Relaxed structures from a DFT study of Co on S's site in free-standing monolayer 2H-WS2

They can include metastable forms and reference structures, such as a clean host or a free molecule. Learned potentials proposed many of the starting structures, and made any amorphous part.

A slab (CoS71W36, charge -2, net moment 3 μB), relaxed in HSE06:
108
Lattice="18.9535 0 0 -9.4768 16.4142 0 0 0 19" pbc="T T F"
S 0 1.827 7.87
S 3.209 1.805 7.852
S 6.334 1.82 7.911
S 9.477 1.821 7.924
S 12.62 1.82 7.91
S 15.746 1.805 7.852
S -1.583 4.594 7.861
S 1.584 4.593 7.862
S 4.747 4.564 7.91
S 7.901 4.561 7.926
S 11.053 4.561 7.926
S 14.207 4.564 7.909
S -3.162 7.305 7.914
S 0 7.303 7.909
S 3.163 7.305 7.914
S 6.32 7.3 7.928
S 9.477 7.299 7.933
S 12.634 7.3 7.928
S -4.738 10.033 7.929
S -1.579 10.033 7.923
S 1.58 10.033 7.923
S 4.739 10.033 7.929
S 7.897 10.035 7.931
S 11.057 10.035 7.931
S -6.313 12.763 7.918
S -3.152 12.76 7.922
S 0 12.762 7.925
S 3.153 12.76 7.922
S 6.314 12.763 7.918
S 9.477 12.769 7.919
S -7.868 15.489 7.87
S -4.717 15.491 7.901
S -1.571 15.495 7.919
S 1.572 15.495 7.919
S 4.718 15.491 7.901
S 7.869 15.489 7.869
W 3.173 0.005 9.435
W 15.782 0.005 9.435
W 1.63 2.734 9.375
W 17.324 2.736 9.375
W 0 5.459 9.439
W 9.477 16.408 9.4
W 4.743 2.726 9.452
W 7.899 2.733 9.48
W 11.055 2.733 9.48
W 14.212 2.726 9.452
W -3.152 5.472 9.453
W 3.152 5.472 9.453
W 6.318 5.471 9.477
W 9.477 5.472 9.486
W 12.636 5.471 9.477
W -4.735 8.208 9.483
W -1.579 8.207 9.473
W 1.579 8.207 9.474
W 4.736 8.208 9.483
W 7.897 8.211 9.489
W 11.057 8.211 9.489
W -6.316 10.948 9.485
W -3.155 10.942 9.484
W 0 10.94 9.483
W 3.156 10.942 9.484
W 6.316 10.948 9.485
W 9.477 10.951 9.483
W -7.89 13.693 9.461
W -4.731 13.677 9.472
W -1.577 13.675 9.481
W 1.578 13.675 9.481
W 4.732 13.677 9.472
W 7.891 13.693 9.461
W -3.151 16.409 9.469
W 0 16.41 9.48
W 3.152 16.409 9.469
S 3.12 1.82 10.997
S 6.308 1.819 11.027
S 9.477 1.82 11.038
S 12.647 1.819 11.027
S 15.835 1.821 10.996
S -1.561 4.501 10.99
S 1.561 4.501 10.99
S 4.725 4.549 11.014
S 14.229 4.549 11.013
S 7.893 4.557 11.038
S 11.061 4.557 11.038
S -3.149 7.28 11.03
S 0 7.27 11.015
S 3.15 7.28 11.03
S 6.314 7.292 11.04
S 9.477 7.297 11.045
S 12.641 7.292 11.04
S -4.736 10.032 11.042
S -1.577 10.023 11.039
S 1.578 10.023 11.04
S 4.737 10.032 11.042
S 7.898 10.04 11.043
S 11.056 10.04 11.043
S -6.321 12.785 11.032
S -3.159 12.768 11.038
S 0 12.764 11.04
S 3.16 12.768 11.039
S 6.322 12.785 11.032
S 9.477 12.794 11.022
S -4.745 15.51 11.014
S -1.581 15.501 11.036
S 1.582 15.501 11.036
S 4.746 15.51 11.014
S -7.914 15.561 10.998
S 7.915 15.56 10.998
Co 0.001 1.812 11.148

A slab (CoS71W36, charge +1, net moment 2 μB), relaxed in rev-vdW-DF2:
108
Lattice="19.0394 0 0 -9.5197 16.4886 0 0 0 19" pbc="T T F"
S 0.001 1.832 7.788
S 3.182 1.843 7.865
S 6.348 1.84 7.923
S 9.519 1.838 7.934
S 12.689 1.841 7.922
S 15.85 1.84 7.859
S -1.599 4.594 7.86
S 1.6 4.585 7.864
S 4.766 4.583 7.922
S 7.935 4.583 7.937
S 11.103 4.583 7.937
S 14.272 4.584 7.919
S -3.181 7.33 7.92
S 0.001 7.341 7.906
S 3.181 7.327 7.922
S 6.35 7.328 7.937
S 9.519 7.328 7.941
S 12.689 7.328 7.935
S -4.764 10.074 7.931
S -1.589 10.079 7.922
S 1.59 10.078 7.923
S 4.764 10.073 7.932
S 7.934 10.072 7.936
S 11.105 10.072 7.935
S -6.349 12.817 7.92
S -3.173 12.822 7.922
S 0 12.825 7.924
S 3.172 12.82 7.922
S 6.35 12.816 7.92
S 9.519 12.816 7.919
S -7.928 15.555 7.862
S -4.748 15.568 7.905
S -1.584 15.576 7.924
S 1.582 15.575 7.923
S 4.745 15.565 7.901
S 7.931 15.553 7.859
W -0.002 0.042 9.384
W 3.157 0.011 9.447
W 15.88 0.008 9.442
W -1.553 2.727 9.383
W 1.549 2.727 9.398
W 0.001 5.477 9.447
W 6.342 0.005 9.493
W 9.519 0.002 9.503
W 12.696 0.004 9.49
W 4.743 2.748 9.487
W 7.928 2.75 9.51
W 11.11 2.75 9.509
W 14.296 2.746 9.484
W -3.165 5.485 9.481
W 3.164 5.483 9.486
W 6.344 5.495 9.51
W 9.519 5.496 9.517
W 12.695 5.495 9.508
W -4.759 8.241 9.507
W -1.588 8.239 9.491
W 1.588 8.239 9.492
W 4.759 8.24 9.508
W 7.933 8.244 9.516
W 11.106 8.244 9.516
W -6.349 10.995 9.507
W -3.175 10.992 9.502
W 0 10.99 9.499
W 3.175 10.991 9.502
W 6.349 10.994 9.508
W 9.52 10.995 9.508
W -4.765 13.743 9.491
W -1.589 13.742 9.499
W 1.588 13.742 9.498
W 4.764 13.742 9.49
W -7.939 13.752 9.482
W 7.938 13.754 9.483
S 3.097 1.824 11.026
S 15.945 1.818 11.02
S -1.545 4.521 11.015
S 1.544 4.521 11.024
S 0 7.3 11.048
S -7.962 15.638 11.015
S -4.784 15.587 11.048
S 4.783 15.586 11.046
S 7.958 15.643 11.017
S 6.325 1.832 11.072
S 9.519 1.831 11.083
S 12.714 1.831 11.07
S 4.744 4.572 11.071
S 7.928 4.578 11.089
S 11.112 4.578 11.088
S 14.297 4.571 11.068
S -3.162 7.311 11.069
S 3.162 7.311 11.071
S 6.341 7.325 11.089
S 9.52 7.329 11.093
S 12.698 7.325 11.087
S -4.759 10.077 11.081
S -1.585 10.069 11.072
S 1.585 10.069 11.073
S 4.759 10.077 11.082
S 7.933 10.082 11.088
S 11.106 10.082 11.087
S -6.355 12.842 11.069
S -3.179 12.83 11.073
S 0 12.825 11.073
S 3.179 12.83 11.072
S 6.355 12.842 11.069
S 9.519 12.843 11.068
S -1.594 15.575 11.074
S 1.594 15.575 11.073
Co -0.047 1.799 11.212

A slab (CoS161W81, charge +1, net moment 2 μB), relaxed in r2SCAN+rVV10:
243
Lattice="28.5298 0 0 -14.2649 24.7075 0 0 0 19" pbc="T T F"
S 0 1.831 7.753
S 3.189 1.834 7.83
S 25.341 1.834 7.83
S -1.602 4.583 7.832
S 1.601 4.584 7.831
S -12.69 23.782 7.846
S 12.689 23.782 7.846
S 6.346 1.835 7.906
S 9.512 1.833 7.933
S 12.681 1.832 7.943
S 15.849 1.832 7.943
S 19.017 1.833 7.933
S 22.183 1.835 7.907
S 4.763 4.581 7.903
S 7.93 4.579 7.93
S 11.097 4.578 7.944
S 14.265 4.578 7.949
S 17.432 4.578 7.944
S 20.6 4.579 7.93
S 23.767 4.581 7.904
S -3.179 7.317 7.914
S 0 7.332 7.893
S 3.178 7.317 7.913
S 6.345 7.323 7.933
S 9.513 7.323 7.946
S 19.016 7.323 7.947
S 22.185 7.323 7.934
S -4.759 10.064 7.939
S -1.589 10.067 7.926
S 1.588 10.067 7.926
S 4.759 10.064 7.939
S 7.928 10.067 7.948
S 20.601 10.067 7.949
S -6.344 12.809 7.95
S -3.173 12.809 7.943
S 0 12.81 7.939
S 3.172 12.81 7.943
S 6.343 12.81 7.949
S -7.929 15.555 7.95
S -4.758 15.554 7.948
S -1.586 15.554 7.945
S 1.586 15.554 7.945
S 4.757 15.554 7.947
S 7.928 15.555 7.95
S -9.515 18.3 7.941
S -6.342 18.298 7.942
S -3.171 18.299 7.944
S 0 18.299 7.945
S 3.17 18.299 7.944
S 6.342 18.298 7.942
S 9.514 18.3 7.94
S 12.682 18.299 7.939
S 15.848 18.299 7.939
S -11.103 21.043 7.917
S -7.925 21.041 7.925
S -4.755 21.044 7.936
S -1.585 21.046 7.942
S 1.584 21.046 7.942
S 4.754 21.044 7.936
S 7.925 21.041 7.925
S 11.102 21.043 7.917
S 14.265 21.042 7.914
S -9.501 23.784 7.892
S -6.335 23.791 7.921
S -3.168 23.793 7.937
S 0 23.793 7.942
S 3.168 23.793 7.937
S 6.334 23.791 7.921
S 9.5 23.784 7.892
S 12.681 7.323 7.953
S 15.849 7.323 7.953
S 11.097 10.067 7.955
S 14.265 10.067 7.957
S 17.433 10.067 7.955
S 9.512 12.811 7.954
S 12.681 12.811 7.957
S 15.849 12.811 7.957
S 19.017 12.811 7.954
S 11.097 15.555 7.951
S 14.265 15.555 7.952
S 17.432 15.555 7.951
W -1.552 2.723 9.335
W 1.551 2.723 9.334
W 3.146 0.014 9.414
W 25.383 0.014 9.414
W -0.001 0.059 9.362
W 4.737 2.743 9.45
W 0 5.458 9.41
W 6.331 0.005 9.467
W 9.504 0.002 9.493
W 12.678 0.001 9.504
W 15.851 0.001 9.504
W 19.025 0.001 9.493
W 22.198 0.005 9.467
W 7.916 2.745 9.487
W 11.091 2.746 9.503
W 14.265 2.746 9.508
W 17.438 2.746 9.503
W 20.613 2.745 9.487
W 23.792 2.743 9.45
W -3.158 5.468 9.457
W 3.158 5.469 9.456
W 6.335 5.486 9.486
W 9.507 5.489 9.504
W 12.679 5.49 9.512
W 15.851 5.49 9.512
W 19.022 5.489 9.504
W 22.195 5.486 9.487
W -4.751 8.225 9.493
W -1.585 8.221 9.472
W 1.585 8.221 9.472
W 4.751 8.225 9.493
W 7.923 8.233 9.506
W 11.094 8.235 9.515
W 14.265 8.236 9.518
W 17.435 8.235 9.515
W 20.607 8.233 9.507
W -6.339 10.976 9.509
W -3.17 10.973 9.499
W 0 10.971 9.492
W 3.169 10.973 9.499
W 6.339 10.976 9.509
W 9.509 10.98 9.516
W 12.68 10.982 9.52
W 15.85 10.982 9.52
W 19.02 10.98 9.517
W -7.926 13.726 9.515
W -4.756 13.722 9.51
W -1.586 13.72 9.505
W 1.585 13.72 9.505
W 4.755 13.722 9.509
W 7.926 13.726 9.514
W 11.096 13.728 9.518
W 14.265 13.728 9.519
W 17.434 13.728 9.518
W -9.514 16.475 9.511
W -6.343 16.472 9.509
W -3.172 16.469 9.508
W 0 16.468 9.508
W 3.171 16.469 9.508
W 6.342 16.472 9.509
W 9.513 16.475 9.51
W 12.681 16.476 9.511
W 15.848 16.476 9.511
W -11.102 19.227 9.496
W -7.931 19.221 9.499
W -4.759 19.218 9.503
W -1.587 19.216 9.506
W 1.586 19.216 9.506
W 4.758 19.218 9.503
W 7.93 19.221 9.498
W 11.101 19.227 9.496
W 14.265 19.226 9.495
W -12.692 21.985 9.464
W -9.52 21.968 9.473
W -6.347 21.965 9.489
W -3.173 21.963 9.501
W 0 21.963 9.505
W 3.173 21.963 9.501
W 6.346 21.965 9.489
W 9.519 21.968 9.472
W 12.691 21.985 9.464
S 3.088 1.825 10.966
S 6.309 1.83 11.03
S 22.22 1.83 11.031
S 25.441 1.825 10.967
S -1.527 4.492 10.975
S 1.528 4.493 10.974
S 4.734 4.559 11.028
S 23.796 4.559 11.028
S -3.154 7.288 11.037
S 0 7.274 11.01
S 3.154 7.288 11.036
S -1.581 10.042 11.05
S 1.581 10.042 11.049
S -11.111 21.078 11.04
S -7.94 21.062 11.049
S 7.939 21.061 11.049
S 11.11 21.078 11.04
S 14.264 21.077 11.038
S -9.545 23.815 11.01
S -6.359 23.8 11.045
S 6.358 23.8 11.045
S 9.544 23.815 11.01
S -12.717 23.88 10.982
S 12.716 23.879 10.982
S 9.496 1.83 11.057
S 12.675 1.829 11.067
S 15.854 1.829 11.068
S 19.033 1.83 11.057
S 7.912 4.569 11.055
S 11.089 4.572 11.069
S 14.265 4.573 11.074
S 17.441 4.572 11.07
S 20.617 4.569 11.056
S 6.33 7.308 11.059
S 9.504 7.315 11.072
S 12.678 7.318 11.078
S 15.851 7.318 11.078
S 19.025 7.315 11.072
S 22.2 7.308 11.059
S -4.749 10.051 11.063
S 4.748 10.051 11.062
S 7.92 10.06 11.074
S 11.092 10.064 11.08
S 14.265 10.065 11.083
S 17.437 10.064 11.081
S 20.609 10.06 11.074
S -6.338 12.806 11.074
S -3.168 12.801 11.067
S 0 12.797 11.063
S 3.168 12.801 11.067
S 6.338 12.806 11.073
S 9.509 12.811 11.079
S 12.679 12.814 11.082
S 15.85 12.814 11.082
S 19.021 12.811 11.079
S -7.927 15.56 11.074
S -4.756 15.555 11.072
S -1.586 15.551 11.069
S 1.585 15.551 11.069
S 4.756 15.555 11.071
S 7.927 15.56 11.074
S 11.096 15.563 11.076
S 14.264 15.565 11.077
S 17.433 15.563 11.076
S -9.517 18.315 11.064
S -6.346 18.308 11.066
S -3.174 18.303 11.068
S 0 18.301 11.069
S 3.173 18.303 11.068
S 6.346 18.308 11.066
S 9.517 18.315 11.064
S 12.682 18.318 11.064
S 15.847 18.318 11.064
S -1.589 21.049 11.066
S 1.588 21.049 11.066
S -4.765 21.053 11.06
S 4.764 21.053 11.06
S -3.179 23.795 11.061
S 0 23.793 11.066
S 3.178 23.795 11.061
Co 0.002 1.936 11.247

A slab (CoS71W36, net moment 1 μB), relaxed in rev-vdW-DF2:
108
Lattice="19.0394 0 0 -9.5197 16.4886 0 0 0 19" pbc="T T F"
S 0 1.835 7.849
S 3.194 1.833 7.886
S 6.353 1.835 7.946
S 12.687 1.835 7.946
S 15.846 1.833 7.886
S -1.595 4.591 7.895
S 1.595 4.591 7.895
S 4.766 4.585 7.944
S 14.274 4.584 7.944
S 0 7.334 7.945
S 9.52 12.824 7.95
S -7.927 15.561 7.897
S -4.747 15.566 7.936
S 4.747 15.565 7.935
S 7.928 15.561 7.897
S 9.52 1.833 7.958
S 7.935 4.583 7.959
S 11.104 4.583 7.959
S -3.177 7.331 7.95
S 3.177 7.331 7.951
S 6.348 7.332 7.961
S 9.52 7.331 7.965
S 12.691 7.332 7.961
S -4.762 10.076 7.963
S -1.588 10.076 7.958
S 1.588 10.076 7.958
S 4.762 10.076 7.963
S 7.934 10.078 7.964
S 11.106 10.078 7.963
S -6.348 12.821 7.952
S -3.172 12.82 7.956
S 0 12.821 7.959
S 3.172 12.82 7.956
S 6.349 12.821 7.952
S -1.582 15.57 7.954
S 1.583 15.57 7.954
W 0 0.038 9.437
W 1.581 2.73 9.432
W 17.459 2.729 9.433
W 3.166 0.011 9.481
W 6.345 0.002 9.521
W 9.52 0 9.531
W 12.694 0.002 9.52
W 15.874 0.01 9.481
W 4.751 2.746 9.508
W 7.93 2.748 9.532
W 11.109 2.748 9.531
W 14.289 2.746 9.508
W -3.167 5.486 9.511
W 0 5.472 9.488
W 3.167 5.486 9.511
W 6.345 5.496 9.531
W 9.52 5.497 9.538
W 12.694 5.496 9.531
W -4.758 8.241 9.535
W -1.587 8.237 9.526
W 1.587 8.238 9.526
W 4.758 8.241 9.536
W 7.933 8.247 9.54
W 11.107 8.247 9.54
W -6.348 10.998 9.536
W -3.173 10.991 9.535
W 0 10.989 9.534
W 3.173 10.991 9.535
W 6.348 10.998 9.537
W 9.52 10.999 9.535
W -4.763 13.743 9.523
W -1.588 13.74 9.532
W 1.588 13.74 9.532
W 4.763 13.743 9.523
W -7.936 13.756 9.514
W 7.937 13.757 9.514
S 3.115 1.828 11.058
S 6.33 1.833 11.096
S 9.52 1.832 11.106
S 12.71 1.833 11.096
S 15.924 1.828 11.057
S -1.558 4.517 11.057
S 1.557 4.517 11.057
S 4.748 4.571 11.092
S 7.929 4.578 11.109
S 11.111 4.578 11.109
S 14.291 4.571 11.092
S -3.165 7.309 11.1
S 0 7.297 11.085
S 3.165 7.309 11.101
S 6.343 7.325 11.111
S 9.52 7.329 11.115
S 12.696 7.325 11.111
S -4.76 10.076 11.11
S -1.586 10.067 11.107
S 1.586 10.068 11.107
S 4.76 10.076 11.111
S 7.934 10.084 11.113
S 11.106 10.084 11.113
S -6.356 12.843 11.101
S -3.179 12.829 11.105
S 0 12.824 11.107
S 3.179 12.829 11.105
S 6.356 12.844 11.101
S 9.52 12.847 11.097
S -7.958 15.641 11.055
S -4.779 15.587 11.082
S -1.592 15.575 11.104
S 1.593 15.575 11.103
S 4.779 15.587 11.081
S 7.958 15.641 11.055
Co 0.001 1.818 11.151

A slab (CoS161W81, net moment 1 μB), relaxed in r2SCAN+rVV10:
243
Lattice="28.5298 0 0 -14.2649 24.7075 0 0 0 19" pbc="T T F"
S 0 1.837 7.836
S 3.2 1.827 7.871
S 6.353 1.832 7.944
S 22.177 1.832 7.944
S 25.33 1.827 7.871
S -1.594 4.589 7.883
S 1.594 4.589 7.883
S 4.764 4.582 7.94
S 23.766 4.582 7.94
S 0 7.327 7.945
S -12.676 23.783 7.89
S -9.493 23.782 7.931
S 9.493 23.783 7.931
S 12.676 23.783 7.89
S 9.517 1.831 7.97
S 12.682 1.831 7.981
S 15.848 1.831 7.981
S 19.013 1.831 7.97
S 7.932 4.579 7.966
S 11.099 4.578 7.981
S 14.265 4.578 7.986
S 17.431 4.578 7.981
S 20.598 4.579 7.966
S -3.175 7.324 7.953
S 3.175 7.324 7.953
S 6.344 7.326 7.97
S 9.513 7.325 7.983
S 12.681 7.325 7.99
S 15.849 7.325 7.99
S 19.017 7.325 7.984
S 22.186 7.326 7.971
S -4.757 10.068 7.98
S -1.586 10.068 7.972
S 1.586 10.068 7.972
S 4.757 10.067 7.98
S 7.927 10.069 7.988
S 11.096 10.07 7.994
S 14.265 10.07 7.996
S 17.433 10.07 7.994
S 20.603 10.07 7.988
S -6.341 12.812 7.991
S -3.171 12.811 7.987
S 0 12.811 7.985
S 3.171 12.811 7.987
S 6.341 12.812 7.991
S 9.511 12.813 7.995
S 12.681 12.814 7.997
S 15.849 12.814 7.997
S 19.018 12.813 7.995
S -7.926 15.556 7.991
S -4.755 15.554 7.991
S -1.585 15.554 7.99
S 1.585 15.554 7.99
S 4.756 15.554 7.991
S 7.926 15.556 7.991
S 11.096 15.558 7.992
S 14.265 15.558 7.992
S 17.434 15.558 7.992
S -9.512 18.3 7.981
S -6.339 18.298 7.984
S -3.169 18.298 7.987
S 0 18.298 7.989
S 3.169 18.298 7.987
S 6.339 18.298 7.984
S 9.512 18.3 7.981
S 12.681 18.302 7.979
S 15.849 18.302 7.979
S -11.098 21.044 7.956
S -7.92 21.04 7.966
S -4.751 21.042 7.977
S -1.583 21.043 7.984
S 1.584 21.043 7.984
S 4.751 21.042 7.977
S 7.92 21.04 7.966
S 11.098 21.044 7.956
S 14.265 21.046 7.953
S -6.33 23.789 7.96
S -3.165 23.79 7.977
S 0 23.791 7.982
S 3.165 23.79 7.977
S 6.33 23.789 7.96
W 0 0.048 9.414
W 1.591 2.722 9.398
W 26.94 2.722 9.398
W 3.164 0.013 9.458
W 6.338 0.003 9.506
W 9.509 0 9.532
W 12.68 0 9.543
W 15.85 0 9.543
W 19.021 0 9.532
W 22.192 0.003 9.507
W 25.367 0.013 9.459
W 4.746 2.742 9.488
W 7.922 2.745 9.523
W 11.094 2.745 9.54
W 14.265 2.745 9.545
W 17.436 2.745 9.54
W 20.608 2.745 9.523
W 23.784 2.742 9.488
W -3.163 5.475 9.494
W 0 5.46 9.467
W 3.162 5.475 9.494
W 6.337 5.487 9.522
W 9.508 5.49 9.54
W 12.679 5.491 9.549
W 15.85 5.491 9.549
W 19.022 5.49 9.54
W 22.192 5.487 9.522
W -4.751 8.228 9.532
W -1.585 8.224 9.518
W 1.585 8.223 9.518
W 4.751 8.227 9.532
W 7.923 8.234 9.544
W 20.607 8.234 9.544
W -6.338 10.978 9.55
W -3.168 10.975 9.543
W 0 10.973 9.539
W 3.168 10.975 9.543
W 6.338 10.978 9.549
W -11.098 19.228 9.536
W -7.927 19.22 9.54
W -4.756 19.217 9.546
W -1.585 19.216 9.549
W 1.585 19.216 9.549
W 4.756 19.217 9.546
W 7.927 19.22 9.54
W 11.099 19.228 9.536
W 14.265 19.23 9.534
W -12.685 21.985 9.502
W -9.514 21.968 9.513
W -6.342 21.964 9.53
W -3.17 21.962 9.542
W 0 21.962 9.546
W 3.171 21.962 9.542
W 6.342 21.964 9.53
W 9.514 21.968 9.513
W 12.686 21.985 9.502
W 11.094 8.236 9.552
W 14.265 8.237 9.555
W 17.436 8.236 9.552
W 9.509 10.982 9.555
W 12.68 10.983 9.559
W 15.85 10.983 9.559
W 19.021 10.982 9.555
W -7.925 13.727 9.556
W -4.755 13.724 9.553
W -1.585 13.722 9.55
W 1.585 13.722 9.55
W 4.755 13.724 9.553
W 7.925 13.727 9.556
W 11.095 13.73 9.558
W 14.265 13.731 9.559
W 17.435 13.73 9.558
W -9.512 16.476 9.551
W -6.341 16.472 9.552
W -3.17 16.47 9.552
W 0 16.469 9.552
W 3.17 16.47 9.552
W 6.341 16.472 9.552
W 9.512 16.477 9.551
W 12.681 16.479 9.551
W 15.849 16.479 9.551
S 3.111 1.825 11.02
S 25.419 1.825 11.02
S -1.552 4.498 11.02
S 1.552 4.497 11.02
S -12.707 23.875 11.023
S 12.708 23.875 11.023
S 6.317 1.83 11.069
S 9.5 1.83 11.094
S 12.677 1.83 11.105
S 15.853 1.83 11.105
S 19.03 1.83 11.094
S 22.213 1.831 11.069
S 4.738 4.56 11.063
S 7.914 4.569 11.091
S 11.09 4.573 11.105
S 14.265 4.574 11.11
S 17.44 4.573 11.106
S 20.616 4.569 11.091
S 23.791 4.561 11.063
S -3.158 7.29 11.078
S 0 7.277 11.06
S 3.158 7.29 11.078
S 6.331 7.308 11.095
S 9.504 7.316 11.108
S 12.678 7.319 11.115
S 15.852 7.319 11.115
S 19.026 7.316 11.108
S 22.199 7.308 11.095
S -1.582 10.044 11.096
S 1.582 10.044 11.096
S -4.749 10.052 11.104
S 4.749 10.052 11.104
S 7.921 10.06 11.112
S 11.093 10.065 11.118
S 14.265 10.066 11.12
S 17.437 10.065 11.118
S 20.609 10.06 11.112
S -6.338 12.807 11.115
S -3.168 12.802 11.111
S 0 12.799 11.109
S 3.168 12.802 11.111
S 6.338 12.807 11.115
S 9.509 12.812 11.119
S 12.68 12.815 11.121
S 15.85 12.815 11.121
S 19.021 12.812 11.119
S -7.926 15.561 11.115
S -4.756 15.556 11.115
S -1.585 15.552 11.114
S 1.585 15.552 11.114
S 4.756 15.556 11.115
S 7.927 15.561 11.115
S 11.096 15.566 11.116
S 14.265 15.567 11.116
S 17.434 15.566 11.116
S -9.515 18.316 11.105
S -6.344 18.308 11.108
S -3.172 18.303 11.112
S 0 18.302 11.113
S 3.172 18.303 11.112
S 6.344 18.308 11.108
S 9.515 18.316 11.105
S 12.682 18.321 11.103
S 15.848 18.321 11.103
S -1.587 21.049 11.108
S 1.587 21.049 11.108
S -11.107 21.078 11.079
S -7.935 21.061 11.09
S -4.762 21.053 11.101
S 4.762 21.053 11.101
S 7.935 21.061 11.09
S 11.108 21.079 11.079
S 14.265 21.082 11.076
S -9.533 23.812 11.052
S -6.353 23.799 11.085
S -3.176 23.795 11.101
S 0 23.794 11.106
S 3.176 23.795 11.101
S 6.353 23.799 11.085
S 9.533 23.812 11.053
Co 0 1.824 11.164

A slab (CoS71W36, charge -1, net moment 2 μB), relaxed in rev-vdW-DF2:
108
Lattice="19.0394 0 0 -9.5197 16.4886 0 0 0 19" pbc="T T F"
S 0 1.846 7.881
S 3.226 1.818 7.876
S 6.366 1.828 7.941
S 12.674 1.828 7.942
S 15.814 1.818 7.877
S -1.593 4.594 7.909
S 1.594 4.597 7.906
S 4.771 4.588 7.942
S 14.27 4.587 7.944
S -7.934 15.577 7.922
S -4.742 15.56 7.936
S 4.74 15.559 7.935
S 7.932 15.576 7.921
S 9.52 1.829 7.954
S 7.939 4.584 7.957
S 11.102 4.584 7.958
S -3.178 7.33 7.957
S 0 7.323 7.957
S 3.178 7.332 7.955
S 6.351 7.338 7.964
S 9.52 7.338 7.968
S 12.69 7.337 7.965
S -4.763 10.079 7.97
S -1.587 10.071 7.965
S 1.587 10.071 7.965
S 4.763 10.08 7.968
S 7.936 10.088 7.972
S 11.105 10.088 7.972
S -6.351 12.83 7.962
S -3.171 12.815 7.961
S -0.001 12.814 7.962
S 3.17 12.815 7.96
S 6.35 12.829 7.961
S 9.52 12.838 7.966
S -1.58 15.562 7.952
S 1.579 15.562 7.952
W 1.641 2.716 9.428
W 17.399 2.71 9.432
W 3.188 0.014 9.49
W 15.85 0.011 9.49
W -0.005 0.062 9.487
W 4.769 2.739 9.501
W 7.936 2.746 9.528
W 11.104 2.746 9.529
W 14.271 2.738 9.503
W 0.002 5.465 9.501
W 3.172 5.487 9.511
W 6.349 5.497 9.528
W 9.52 5.499 9.536
W 12.691 5.496 9.53
W 15.868 5.485 9.513
W -4.758 8.243 9.54
W -1.586 8.235 9.535
W 1.587 8.235 9.534
W 4.759 8.244 9.539
W 7.934 8.252 9.543
W 11.107 8.252 9.544
W -6.347 11.003 9.544
W -3.172 10.989 9.541
W 0 10.984 9.54
W 3.171 10.989 9.54
W 6.347 11.003 9.543
W 9.52 11.009 9.545
W -4.757 13.743 9.529
W -1.585 13.735 9.534
W 1.585 13.735 9.533
W 4.756 13.742 9.528
W -7.934 13.767 9.529
W 7.933 13.767 9.528
W -3.166 16.485 9.519
W 0 16.484 9.529
W 3.166 16.485 9.519
S 3.148 1.826 11.071
S 6.34 1.829 11.094
S 9.52 1.828 11.104
S 12.699 1.828 11.094
S 15.891 1.821 11.073
Co -0.002 1.89 11.124
S -1.572 4.501 11.06
S 1.575 4.502 11.059
S 4.755 4.567 11.086
S 7.931 4.577 11.106
S 11.109 4.577 11.107
S 14.285 4.565 11.088
S -3.167 7.306 11.106
S 0.001 7.29 11.093
S 3.168 7.307 11.104
S 6.345 7.325 11.111
S 9.52 7.331 11.115
S 12.695 7.325 11.113
S -4.76 10.077 11.116
S -1.586 10.064 11.114
S 1.586 10.064 11.114
S 4.76 10.077 11.115
S 7.933 10.088 11.118
S 11.106 10.088 11.119
S -6.351 12.849 11.109
S -3.174 12.826 11.11
S 0 12.82 11.111
S 3.174 12.826 11.11
S 6.35 12.848 11.108
S 9.519 12.858 11.108
S -4.765 15.584 11.088
S -1.588 15.572 11.103
S 1.588 15.571 11.103
S 4.763 15.582 11.087
S -7.945 15.652 11.076
S 7.941 15.65 11.077
